Relaxed structures from a DFT study of the bcc Mo(110) / about 14 Å of melt-quenched MoO2 / bcc Mo(110) junction

They can include metastable forms and reference structures, such as a clean host or a free molecule. Learned potentials proposed many of the starting structures, and made any amorphous part.

The stack (Mo151O62), relaxed in r2SCAN under constraints:
213
Lattice="8.9118 0 0 -4.4559 9.4524 0 0 0 47" pbc="T T F"
Mo 2.228 0 6.5
Mo 6.684 0 6.5
Mo 0 1.575 6.5
Mo 4.456 1.575 6.5
Mo 2.228 3.151 6.5
Mo 6.684 3.151 6.5
Mo 0 4.726 6.5
Mo 4.456 4.726 6.5
Mo -2.228 6.302 6.5
Mo 2.228 6.302 6.5
Mo 0 7.877 6.5
Mo 4.456 7.877 6.5
Mo 0 0 8.728
Mo 4.456 0 8.728
Mo 2.228 1.575 8.728
Mo 6.684 1.575 8.728
Mo 0 3.151 8.728
Mo 4.456 3.151 8.728
Mo -2.228 4.726 8.728
Mo 2.228 4.726 8.728
Mo 0 6.302 8.728
Mo 4.456 6.302 8.728
Mo -2.228 7.877 8.728
Mo 2.228 7.877 8.728
Mo 2.219 3.148 10.946
Mo 6.684 3.148 10.943
Mo -0.006 7.868 10.946
Mo 6.681 0.006 10.95
Mo 0.001 1.576 10.951
Mo 4.455 1.576 10.953
Mo 0.008 4.721 10.96
Mo 4.456 4.723 10.957
Mo -2.24 6.298 10.951
Mo 2.238 6.306 10.953
Mo 4.46 7.881 10.953
Mo -2.226 9.446 10.967
Mo 4.413 0.01 13.202
Mo 2.182 1.571 13.199
Mo 6.668 1.596 13.182
Mo -0.041 3.148 13.203
Mo 4.412 3.161 13.16
Mo 2.197 4.729 13.195
Mo 6.655 4.724 13.181
Mo -0.04 6.31 13.175
Mo 4.439 6.294 13.231
Mo -2.272 7.875 13.229
Mo 2.213 7.885 13.175
Mo 4.423 9.451 13.216
Mo 4.364 1.557 15.322
Mo 2.12 6.416 15.345
Mo 2.134 3.088 15.404
Mo 6.464 3.15 15.445
Mo -0.127 4.716 15.377
Mo 4.371 4.771 15.373
Mo -0.13 7.817 15.416
Mo 2.114 9.444 15.438
Mo -0.126 1.589 15.482
Mo -2.347 6.283 15.508
Mo 4.345 7.903 15.525
Mo -2.425 9.378 15.486
O 0.44 9.446 16.52
O -1.727 4.669 16.582
O 2.783 4.698 16.614
O 2.895 1.526 16.714
O 0.548 3.212 16.728
O 0.633 6.196 16.683
O -1.672 7.835 16.687
O 7.139 1.594 16.751
O 4.993 6.324 16.831
O 2.778 7.965 16.845
O 0.448 0.075 16.864
Mo 7.569 0.125 18.191
Mo 1.96 5.498 18.276
Mo 3.463 1.328 18.576
Mo 0.697 3.716 18.777
O 5.658 0.145 18.865
O 2.075 2.407 18.912
O -0.607 5.421 18.952
O 6.057 4.58 19.083
Mo 5.264 6.455 19.223
O 1.216 7.014 19.213
O -1.594 9.152 19.226
O -0.756 1.792 19.271
O 3.519 5.275 19.274
O 4.756 2.328 19.494
O 4.036 8.222 19.469
Mo -0.866 7.227 19.595
Mo 6.479 1.503 20.07
Mo 2.083 8.453 20.272
Mo -1.558 4.819 20.52
Mo -3.08 8.57 20.496
Mo 4.755 4.391 20.599
O 0.229 3.903 20.813
O 0.155 8.306 21.011
O 6.317 3.212 21.219
O 1.699 1.107 21.307
O 3.233 3.562 21.406
O 6.992 0.49 21.679
O 2.462 7.068 21.734
Mo 1.532 3.045 21.94
Mo 5.458 6.465 22.061
O 4.729 8.456 22.182
Mo -1.056 7.436 22.318
O -1.71 5.496 22.355
Mo 1.909 0.049 22.906
O 1.661 4.794 22.918
O -0.021 2.241 23.069
Mo 2.254 6.556 23.429
Mo 7.83 0.529 23.517
O 2.488 1.962 23.543
O -0.795 9.029 23.534
O 4.153 6.334 23.703
O 0.323 6.873 23.996
O 2.193 8.451 24.094
O -2.341 6.972 24.163
O 0.567 0.044 24.335
Mo 0.944 3.53 24.284
O 6.792 1.574 24.501
O -0.559 4.547 24.799
O 5.283 4.079 24.97
O 2.16 5.35 25.213
Mo 0.378 8.429 25.306
Mo 5.394 6.001 25.351
Mo -1.029 6.202 25.526
Mo 2.489 1.903 25.589
O 4.373 0.856 25.733
O 0.536 2.445 25.987
Mo 5.648 2.354 25.956
Mo 3.513 3.874 26.014
O 4.129 6.705 26.651
O 3.681 9.436 26.671
O -1.217 7.934 26.807
O 1.538 8.024 26.756
O -2.299 5.38 26.903
O 0.227 5.79 27.145
Mo 2.112 6.071 27.1
O 7.076 2.349 27.248
O 1.98 1.111 27.411
Mo 0.028 1.372 27.426
O 2.76 4.417 27.788
Mo 3.181 8.053 28
Mo 6.017 3.693 28.277
Mo 3.864 2.8 28.375
Mo -1.206 6.504 28.446
O -3.906 8.824 28.649
Mo -1.882 8.856 28.619
O 4.022 0.783 29.012
O 1.957 6.588 29.098
O -0.286 1.81 29.231
O 6.124 5.512 29.248
O 2.21 9.245 29.414
O -0.172 4.619 29.517
O 2.155 2.883 29.633
Mo 7.251 1.36 30.702
Mo 0.657 6.099 30.7
Mo 2.852 7.604 30.718
Mo 0.56 9.302 30.681
Mo 2.824 1.299 30.786
Mo 5.197 2.942 30.842
Mo 0.513 2.979 30.775
Mo 2.955 4.424 30.778
Mo -3.763 9.132 30.753
Mo -1.662 4.585 30.88
Mo 4.997 6.067 30.868
Mo -1.565 7.679 30.879
Mo 0.575 1.371 32.94
Mo 5.039 1.346 32.974
Mo 7.276 2.941 33.029
Mo 2.81 2.961 32.979
Mo 0.59 4.533 32.982
Mo 5.028 4.542 33.031
Mo -1.618 6.087 33.025
Mo 2.789 6.104 33.011
Mo 0.62 7.675 32.98
Mo 5.023 7.68 32.991
Mo -1.64 9.253 33.038
Mo 2.808 9.263 32.958
Mo 2.799 1.371 35.22
Mo 7.253 1.368 35.222
Mo 0.58 2.947 35.226
Mo 5.019 2.943 35.237
Mo -1.652 4.523 35.23
Mo 2.8 4.526 35.229
Mo 0.573 6.1 35.234
Mo 5.032 6.106 35.231
Mo -1.659 7.68 35.237
Mo 2.807 7.675 35.223
Mo 0.585 9.246 35.223
Mo -3.894 9.257 35.223
Mo 0.573 1.375 37.455
Mo 5.029 1.375 37.455
Mo 2.801 2.95 37.455
Mo 7.257 2.95 37.455
Mo 0.573 4.525 37.455
Mo 5.029 4.525 37.455
Mo -1.655 6.101 37.455
Mo 2.801 6.101 37.455
Mo 0.573 7.676 37.455
Mo 5.029 7.676 37.455
Mo -1.655 9.252 37.455
Mo 2.801 9.252 37.455
Mo 2.801 1.375 39.683
Mo 7.257 1.375 39.683
Mo 0.573 2.95 39.683
Mo 5.029 2.95 39.683
Mo -1.655 4.525 39.683
Mo 2.801 4.525 39.683
Mo 0.573 6.101 39.683
Mo 5.029 6.101 39.683
Mo -1.655 7.676 39.683
Mo 2.801 7.676 39.683
Mo -3.883 9.252 39.683
Mo 0.573 9.252 39.683

The stack (Mo151O62), relaxed in r2SCAN under constraints:
213
Lattice="8.9118 0 0 -4.4559 9.4524 0 0 0 47" pbc="T T F"
Mo 2.228 0 6.5
Mo 6.684 0 6.5
Mo 0 1.575 6.5
Mo 4.456 1.575 6.5
Mo 2.228 3.151 6.5
Mo 6.684 3.151 6.5
Mo 0 4.726 6.5
Mo 4.456 4.726 6.5
Mo -2.228 6.302 6.5
Mo 2.228 6.302 6.5
Mo 0 7.877 6.5
Mo 4.456 7.877 6.5
Mo 0 0 8.728
Mo 4.456 0 8.728
Mo 2.228 1.575 8.728
Mo 6.684 1.575 8.728
Mo 0 3.151 8.728
Mo 4.456 3.151 8.728
Mo -2.228 4.726 8.728
Mo 2.228 4.726 8.728
Mo 0 6.302 8.728
Mo 4.456 6.302 8.728
Mo -2.228 7.877 8.728
Mo 2.228 7.877 8.728
Mo 0.011 4.718 10.937
Mo -2.217 6.298 10.943
Mo 2.226 6.306 10.944
Mo 0 7.877 10.938
Mo 4.46 7.875 10.94
Mo 2.216 0 10.971
Mo 6.683 0.006 10.979
Mo -0.004 1.576 10.958
Mo 4.448 1.574 10.964
Mo 2.234 3.148 10.974
Mo 6.668 3.139 10.975
Mo 4.462 4.724 10.959
Mo -2.237 7.89 13.139
Mo 4.425 0.025 13.218
Mo 2.21 1.583 13.212
Mo 6.671 1.56 13.228
Mo -0.013 3.13 13.184
Mo -2.186 4.717 13.152
Mo 2.244 4.722 13.178
Mo 0.018 6.316 13.174
Mo 4.473 6.316 13.157
Mo 2.232 7.88 13.154
Mo 4.443 9.442 13.248
Mo 4.449 3.161 13.268
Mo 4.561 4.814 15.339
Mo -2.209 6.261 15.342
Mo -0.058 7.818 15.306
Mo 2.16 3.065 15.392
Mo 6.684 3.137 15.383
Mo 0.033 4.729 15.396
Mo 2.308 6.389 15.361
Mo 4.507 7.95 15.36
Mo 4.41 1.472 15.493
Mo -0.003 1.625 15.477
Mo -2.193 9.406 15.496
Mo 2.05 9.395 15.515
O 2.93 4.82 16.498
O 1.513 7.708 16.699
O 3.702 9.382 16.736
O 5.422 3.719 16.986
O -1.147 2.518 17.091
O 5.508 1.046 17.217
O 2.936 2.471 17.184
O 0.596 4.444 17.417
Mo -1.552 4.58 17.506
O -2.413 9.439 17.504
Mo -2.004 7.526 17.664
Mo 0.297 6.422 17.787
Mo 7.466 1.023 18.407
Mo 2.668 4.115 18.393
O 5.94 6.049 18.36
Mo 4.479 2.498 18.466
O -0.278 8.205 18.562
O 2.902 6.065 18.775
O 0.267 1.048 19.069
O 3.386 1.239 19.438
O 6.312 2.337 19.41
Mo 1.84 0.13 19.515
O -0.592 5.434 19.487
O 2.237 9.14 19.532
O 4.297 4.085 19.66
O 1.581 3.676 19.822
Mo 4.585 6.247 19.918
O 4.979 7.991 20.009
Mo 0.626 8.354 20.233
Mo 1.33 5.746 20.362
O -1.376 8.34 20.804
Mo 6.488 1.56 21.149
O 6.132 5.68 21.091
O 3.148 5.841 21.227
Mo -0.917 6.438 21.219
O 1.612 0.76 21.504
O 5.166 0.312 21.722
Mo 1.193 2.761 21.813
Mo 4.576 4.564 21.829
O 0.943 7.154 21.761
O -0.711 1.659 21.876
O 5.752 3.053 21.903
O 0.332 4.585 21.857
O 3.055 3.297 22.149
Mo 3.168 0.112 22.619
O -1.104 6.245 23.237
Mo 0.497 0.739 23.343
O 4.438 5.248 23.524
Mo 0.117 4.702 23.892
O 3.875 1.265 24.034
Mo 2.392 2.649 23.986
O -1.19 3.492 24.015
Mo -1.992 7.857 23.971
O 5.008 8.087 23.969
O 2.039 4.59 24.21
O 7.849 0.619 24.584
Mo 3.573 5.516 25.233
O 2.442 7.026 25.253
Mo -0.285 2.28 25.399
O -0.521 8.305 25.402
O 0.113 5.695 25.457
Mo 2.767 0.607 25.579
O 3.987 3.588 25.713
Mo -4.031 9.253 25.717
O 1.717 2.414 25.911
O 5.425 5.706 25.92
O 6.783 2.821 26.218
Mo 0.851 7.291 26.285
Mo 5.855 4.189 26.903
O 2.638 5.122 26.897
O -0.267 1.117 27.089
O 1.598 8.861 27.145
O 3.645 1.419 27.226
O -2.553 8.938 27.297
Mo 2.785 3.311 27.427
O 3.999 8.026 27.419
O 0.77 3.704 27.918
O -1.756 4.925 27.863
O 0.39 6.633 27.898
O 4.626 3.723 28.174
Mo 2.923 9.285 28.42
Mo 2.635 0.582 28.794
Mo 0.582 1.916 28.869
Mo -0.15 5.115 29.015
Mo -3.642 8.279 28.953
O 7.492 1.607 29.138
O 2.484 2.696 29.433
O 1.863 5.285 29.924
O -1.621 6.63 29.95
O 1.957 8.375 29.888
O 4.288 0.651 29.98
O 4.249 6.817 30.011
O -1.655 3.851 30.175
Mo -1.087 8.406 31.024
Mo 7.904 2.098 31.18
Mo 3.548 2.161 31.25
Mo 1.362 3.69 31.156
Mo 3.552 5.288 31.243
Mo 1.167 6.74 31.185
Mo 5.769 0.446 31.328
Mo 1.145 0.506 31.268
Mo 3.506 8.428 31.255
Mo 5.616 3.697 31.389
Mo -0.957 5.301 31.436
Mo -3.156 6.818 31.398
Mo 3.481 0.554 33.444
Mo 3.465 6.825 33.445
Mo 1.248 8.445 33.441
Mo 7.957 0.542 33.511
Mo 1.255 2.115 33.476
Mo 5.717 2.133 33.475
Mo -0.928 3.664 33.543
Mo 3.437 3.687 33.521
Mo 5.71 5.242 33.509
Mo 1.27 5.287 33.485
Mo -0.945 6.89 33.549
Mo -3.174 8.398 33.482
Mo 5.712 0.53 35.722
Mo 1.271 0.55 35.729
Mo -0.964 2.117 35.732
Mo 3.499 2.108 35.711
Mo 1.259 3.682 35.736
Mo 5.722 3.68 35.738
Mo -0.962 5.27 35.731
Mo 3.495 5.258 35.73
Mo -3.206 6.848 35.725
Mo 1.281 6.832 35.734
Mo -0.961 8.416 35.719
Mo 3.488 8.424 35.713
Mo 3.493 0.54 37.954
Mo 7.949 0.54 37.954
Mo 1.265 2.116 37.954
Mo 5.721 2.116 37.954
Mo -0.963 3.691 37.954
Mo 3.493 3.691 37.954
Mo 1.265 5.266 37.954
Mo 5.721 5.266 37.954
Mo -0.963 6.842 37.954
Mo 3.493 6.842 37.954
Mo -3.191 8.417 37.954
Mo 1.265 8.417 37.954
Mo 1.265 0.54 40.182
Mo 5.721 0.54 40.182
Mo -0.963 2.116 40.182
Mo 3.493 2.116 40.182
Mo 1.265 3.691 40.182
Mo 5.721 3.691 40.182
Mo -0.963 5.266 40.182
Mo 3.493 5.266 40.182
Mo -3.19 6.842 40.182
Mo 1.265 6.842 40.182
Mo -0.963 8.417 40.182
Mo 3.493 8.417 40.182

The stack (Mo151O62), relaxed in r2SCAN under constraints:
213
Lattice="8.9118 0 0 -4.4559 9.4524 0 0 0 47" pbc="T T F"
Mo 2.228 0 6.5
Mo 6.684 0 6.5
Mo 0 1.575 6.5
Mo 4.456 1.575 6.5
Mo 2.228 3.151 6.5
Mo 6.684 3.151 6.5
Mo 0 4.726 6.5
Mo 4.456 4.726 6.5
Mo -2.228 6.302 6.5
Mo 2.228 6.302 6.5
Mo 0 7.877 6.5
Mo 4.456 7.877 6.5
Mo 0 0 8.728
Mo 4.456 0 8.728
Mo 2.228 1.575 8.728
Mo 6.684 1.575 8.728
Mo 0 3.151 8.728
Mo 4.456 3.151 8.728
Mo -2.228 4.726 8.728
Mo 2.228 4.726 8.728
Mo 0 6.302 8.728
Mo 4.456 6.302 8.728
Mo -2.228 7.877 8.728
Mo 2.228 7.877 8.728
Mo 2.226 0.002 10.949
Mo -0.004 1.567 10.941
Mo 4.466 1.577 10.948
Mo 4.454 4.719 10.947
Mo 4.467 7.86 10.944
Mo 6.677 0.001 10.955
Mo 6.675 3.15 10.971
Mo 2.236 3.156 10.96
Mo 0.007 4.719 10.959
Mo -2.232 6.287 10.958
Mo 2.22 6.299 10.964
Mo -0.011 7.871 10.952
Mo 2.237 1.584 13.136
Mo 8.88 0.029 13.163
Mo 6.634 1.569 13.196
Mo -0.02 3.175 13.179
Mo 2.233 4.733 13.212
Mo 6.637 4.723 13.217
Mo -0.032 6.298 13.218
Mo 4.428 6.296 13.228
Mo -2.267 7.876 13.209
Mo 2.216 7.881 13.162
Mo -0.026 9.445 13.176
Mo 4.419 3.142 13.256
Mo 0.019 1.516 15.235
Mo -0.037 4.722 15.314
Mo 4.355 7.779 15.326
Mo -0.03 7.876 15.301
Mo -2.255 9.43 15.299
Mo 2.054 3.172 15.442
Mo 6.614 3.177 15.44
Mo 2.033 9.422 15.387
Mo 4.318 1.643 15.477
Mo -2.308 6.249 15.512
Mo 2.07 6.291 15.478
Mo 4.363 4.766 15.565
O -1.569 7.892 16.538
O 7.39 1.548 16.57
O 0.695 0.093 16.828
O 5.06 3.132 16.795
O -1.462 4.612 16.782
O 2.66 4.703 16.795
O 4.969 6.476 16.784
O 2.826 7.924 16.761
O 2.826 1.973 17.228
Mo 8.292 1.016 18.288
Mo 4.212 7.933 18.302
O 0.365 2.927 18.37
O 4.18 0.085 18.457
Mo 4.701 2.004 18.493
Mo 2.024 0.605 18.575
Mo 2.393 3.413 18.704
O 5.786 5.13 18.849
O -0.701 6.323 18.783
O 6.751 2.351 18.891
Mo -1.345 4.333 18.901
O -2.962 8.098 19.019
O 3.143 9.173 19.431
O 3.477 6.736 19.506
Mo -1.04 8.112 19.582
O 1.728 4.901 19.755
Mo 0.814 1.978 20.308
O 0.847 7.528 20.281
O 5.038 1.413 20.448
Mo 0.191 5.618 20.352
O 2.545 0.74 20.494
Mo 5.193 4.68 20.538
O -0.553 3.479 20.644
Mo 3.465 2.589 20.818
Mo 6.374 2.769 20.88
O -1.556 7.398 21.169
Mo 2.68 7.465 21.217
O 3.576 4.4 21.759
O 4.535 6.868 21.789
O 0.407 0.974 22.132
O 6.345 5.213 22.225
O 0.133 5.74 22.328
O 2.31 9.127 22.354
O 3.42 1.765 22.814
O 5.974 2.641 22.834
Mo 4.199 8.55 22.892
Mo 3.127 5.868 23.012
Mo -1.45 6.653 23.054
Mo 1.443 2.269 23.197
O -0.316 3.399 23.483
O -0.158 8.103 23.565
O -2.705 8.416 23.591
O 2.034 4.214 23.815
Mo 6.83 4.218 23.814
Mo 3.313 0.237 24.073
O 4.214 6.949 24.248
Mo 1.954 8.476 24.201
Mo 0.208 5.126 24.292
Mo 4.68 2.44 24.424
O 4.789 4.493 24.415
O 8.192 0.193 24.544
O 1.654 6.59 24.464
O 5.254 0.575 24.642
O -1.664 5.969 24.966
Mo 1.118 0.504 25.233
O 6.485 2.934 25.308
Mo 2.134 2.939 25.503
Mo 5.049 5.928 25.876
O 0.589 4.233 26.025
O -1.535 9.389 26.124
O 3.811 2.373 26.313
O 2.544 8.22 26.491
O 0.94 1.763 26.739
O 3.355 5.387 26.695
O -3.473 7.773 26.682
O 6.034 4.856 27.048
O -0.035 7.335 26.965
O 5.848 1.21 27.341
Mo 6.641 3.031 27.259
Mo 3.671 7.077 27.479
Mo -0.056 3.233 27.638
Mo -1.615 7.866 27.572
Mo 3.85 0.865 27.733
Mo 1.115 8.725 27.937
O 2.172 0.003 28.78
O 1.922 6.977 28.838
O -0.09 4.823 29.102
O -2.262 6.627 29.104
O -0.042 1.886 29.205
O 4.369 8.03 29.172
O 6.564 3.373 29.313
O 6.73 0.173 29.383
O 4.376 1.941 29.371
O 2.25 3.408 29.357
Mo -1.432 8.159 30.312
Mo 0.72 0.298 30.372
Mo -1.645 5.023 30.444
Mo 0.697 6.451 30.445
Mo 2.992 4.909 30.527
Mo 5.07 6.581 30.507
Mo 2.837 7.979 30.544
Mo 5.074 0.287 30.564
Mo 2.811 1.847 30.637
Mo 7.384 1.836 30.588
Mo 0.625 3.416 30.556
Mo 5.103 3.438 30.662
Mo 7.29 0.22 32.725
Mo 2.786 3.392 32.739
Mo 0.575 4.992 32.718
Mo -1.634 6.55 32.698
Mo 0.573 8.112 32.714
Mo 5.068 8.097 32.672
Mo 2.805 0.221 32.754
Mo 0.568 1.784 32.769
Mo 5.051 1.83 32.775
Mo 7.288 3.396 32.771
Mo 5.064 4.976 32.785
Mo 2.81 6.522 32.755
Mo 0.558 0.239 34.976
Mo 5.027 0.232 34.984
Mo 2.796 1.808 34.985
Mo 7.248 1.819 34.988
Mo 0.574 3.393 34.982
Mo 5.008 3.397 34.985
Mo -1.651 4.976 34.985
Mo 2.782 4.975 34.996
Mo 0.555 6.542 34.974
Mo 5.026 6.548 34.979
Mo -1.671 8.119 34.96
Mo 2.795 8.119 34.966
Mo 2.792 0.242 37.206
Mo 7.248 0.242 37.206
Mo 0.564 1.817 37.206
Mo 5.02 1.817 37.206
Mo 2.792 3.393 37.206
Mo 7.248 3.393 37.206
Mo 0.564 4.968 37.206
Mo 5.02 4.968 37.206
Mo -1.663 6.543 37.206
Mo 2.792 6.543 37.206
Mo 0.564 8.119 37.206
Mo 5.02 8.119 37.206
Mo 0.564 0.242 39.434
Mo 5.02 0.242 39.434
Mo 2.792 1.817 39.434
Mo 7.248 1.817 39.434
Mo 0.564 3.393 39.434
Mo 5.02 3.393 39.434
Mo -1.663 4.968 39.434
Mo 2.792 4.968 39.434
Mo 0.564 6.543 39.434
Mo 5.02 6.543 39.434
Mo -1.663 8.119 39.434
Mo 2.792 8.119 39.434

The stack (Mo151O62, net moment 3.8 μB), relaxed in r2SCAN under constraints:
213
Lattice="8.9118 0 0 -4.4559 9.4524 0 0 0 47" pbc="T T F"
Mo 2.228 0 6.5
Mo 6.684 0 6.5
Mo 0 1.575 6.5
Mo 4.456 1.575 6.5
Mo 2.228 3.151 6.5
Mo 6.684 3.151 6.5
Mo 0 4.726 6.5
Mo 4.456 4.726 6.5
Mo -2.228 6.302 6.5
Mo 2.228 6.302 6.5
Mo 0 7.877 6.5
Mo 4.456 7.877 6.5
Mo 0 0 8.728
Mo 4.456 0 8.728
Mo 2.228 1.575 8.728
Mo 6.684 1.575 8.728
Mo 0 3.151 8.728
Mo 4.456 3.151 8.728
Mo -2.228 4.726 8.728
Mo 2.228 4.726 8.728
Mo 0 6.302 8.728
Mo 4.456 6.302 8.728
Mo -2.228 7.877 8.728
Mo 2.228 7.877 8.728
Mo 2.219 3.146 10.948
Mo 6.684 3.146 10.943
Mo -0.008 7.866 10.945
Mo 6.683 0.004 10.95
Mo 0.002 1.576 10.95
Mo 4.455 1.575 10.954
Mo 0.009 4.72 10.96
Mo 4.457 4.722 10.955
Mo -2.24 6.299 10.952
Mo 2.237 6.307 10.953
Mo 4.461 7.88 10.952
Mo -2.227 9.446 10.966
Mo 4.404 0.013 13.199
Mo 2.182 1.571 13.2
Mo 6.668 1.594 13.181
Mo -0.042 3.148 13.204
Mo 4.41 3.159 13.162
Mo 2.196 4.728 13.195
Mo 6.656 4.721 13.181
Mo -0.042 6.311 13.176
Mo 4.438 6.293 13.229
Mo -2.272 7.874 13.234
Mo 2.214 7.884 13.164
Mo 4.427 9.449 13.218
Mo 4.362 1.56 15.325
Mo 2.115 6.424 15.334
Mo 2.13 3.075 15.406
Mo 6.463 3.142 15.447
Mo -0.132 4.709 15.373
Mo 4.371 4.769 15.366
Mo -0.132 7.812 15.42
Mo 2.09 9.434 15.387
Mo -0.124 1.575 15.488
Mo -2.357 6.277 15.506
Mo 4.344 7.915 15.532
Mo -2.416 9.377 15.505
O 0.449 9.445 16.51
O -1.734 4.659 16.584
O 2.775 4.709 16.592
O 7.138 1.535 16.735
O 2.913 1.563 16.749
O 0.539 3.211 16.732
O 0.622 6.205 16.66
O -1.669 7.814 16.704
O 4.977 6.307 16.821
O 2.772 8.017 16.836
O 0.447 0.072 16.871
Mo 7.58 0.137 18.278
Mo 1.981 5.522 18.259
Mo 3.436 1.334 18.638
Mo 0.685 3.78 18.748
O 5.652 0.161 18.885
O -0.667 5.396 18.935
O 2.008 2.45 18.962
O 5.981 4.502 19.155
Mo 5.215 6.396 19.249
O 1.163 6.994 19.181
O -1.678 9.116 19.169
O -0.831 1.856 19.314
O 3.475 5.228 19.335
Mo -0.931 7.236 19.521
O 4.004 8.15 19.512
O 4.657 2.255 19.757
Mo 6.436 1.5 20.152
Mo 1.998 8.409 20.315
Mo -1.581 4.821 20.521
Mo -3.131 8.593 20.487
Mo 4.7 4.391 20.716
O 0.313 4.021 20.769
O 0.06 8.337 20.938
O 1.795 1.081 21.307
O 6.318 3.238 21.309
O 3.156 3.783 21.641
O 6.841 0.434 21.736
O 2.212 7.017 21.817
Mo 1.465 3.046 22.067
Mo 5.467 6.461 22.086
O 4.665 8.408 22.154
Mo -1.052 7.454 22.282
O -1.673 5.491 22.388
O -0.229 2.062 22.554
Mo -2.582 9.449 22.879
O 1.371 4.647 23.305
O -0.788 9.097 23.444
Mo 7.74 0.501 23.516
O 2.412 1.906 23.548
Mo 2.139 6.368 23.506
O 4.092 6.337 23.637
Mo -0.186 3.356 24.012
O 0.241 6.929 23.986
O -2.433 7.184 24.098
O 2.14 8.563 24.102
O 0.436 0.091 24.294
O 7.11 2.042 24.466
O -0.972 4.739 24.927
O 5.297 4.436 25.027
Mo 0.361 8.617 25.205
Mo 2.819 1.974 25.423
O 2.247 5.91 25.387
Mo 5.296 6.349 25.396
O 0.762 2.653 25.459
Mo -1.106 6.515 25.565
O 4.633 1.157 25.657
Mo 3.456 4.09 25.87
Mo 5.718 2.764 26.048
O -1.166 8.345 26.7
O 7.904 0.701 26.825
O 4.094 7.093 26.769
O 1.63 8.268 26.773
O -2.435 5.858 26.999
O 2.093 1.546 27.229
O 0.166 6.124 27.176
Mo 0.083 2.159 27.345
O 7.146 3.092 27.291
Mo 2.082 6.416 27.286
O 2.356 4.428 27.459
Mo 3.315 8.56 27.895
Mo 3.708 3.141 28.249
Mo 5.869 4.22 28.297
Mo -1.23 6.951 28.398
O -3.756 8.903 28.393
Mo -1.861 9.259 28.502
O 3.965 1.221 29.102
O 1.969 9.445 29.311
O -0.327 1.682 29.353
O -2.779 6.034 29.358
O 1.928 6.14 29.364
O 1.967 3.035 29.539
O -0.337 4.604 29.521
Mo -4.015 9.347 30.429
Mo 2.6 7.791 30.534
Mo 2.757 4.648 30.629
Mo 0.305 9.325 30.563
Mo 7.032 1.461 30.673
Mo 0.334 3.064 30.741
Mo 0.367 6.198 30.668
Mo 2.632 1.509 30.764
Mo 4.971 3.1 30.752
Mo -1.876 4.64 30.817
Mo -1.827 7.843 30.81
Mo 4.806 6.274 30.858
Mo 0.335 1.492 32.909
Mo 4.792 1.493 32.923
Mo 2.572 3.08 32.931
Mo 0.361 4.663 32.929
Mo 4.782 4.657 32.944
Mo 2.527 6.239 32.935
Mo 0.362 7.814 32.921
Mo 4.76 7.822 32.904
Mo -1.909 9.375 32.937
Mo 2.568 9.395 32.853
Mo 7.036 3.068 32.978
Mo -1.88 6.223 32.992
Mo 0.328 9.376 35.144
Mo 2.548 1.504 35.161
Mo 6.995 1.5 35.161
Mo 0.326 3.081 35.175
Mo 4.768 3.076 35.173
Mo -1.911 4.657 35.165
Mo 2.552 4.661 35.16
Mo 0.32 6.236 35.17
Mo 4.768 6.241 35.17
Mo -1.918 7.814 35.17
Mo 2.555 7.809 35.163
Mo -4.153 9.394 35.156
Mo 0.317 1.508 37.391
Mo 4.773 1.508 37.391
Mo 2.545 3.083 37.391
Mo 7.001 3.083 37.391
Mo 0.317 4.659 37.391
Mo 4.773 4.659 37.391
Mo -1.911 6.234 37.391
Mo 2.545 6.234 37.391
Mo 0.317 7.809 37.391
Mo 4.773 7.809 37.391
Mo -1.911 9.385 37.391
Mo 2.545 9.385 37.391
Mo 2.545 1.508 39.619
Mo 7.001 1.508 39.619
Mo 0.317 3.083 39.619
Mo 4.773 3.083 39.619
Mo -1.911 4.659 39.619
Mo 2.545 4.659 39.619
Mo 0.317 6.234 39.619
Mo 4.773 6.234 39.619
Mo -1.911 7.809 39.619
Mo 2.545 7.809 39.619
Mo -4.139 9.385 39.619
Mo 0.317 9.385 39.619
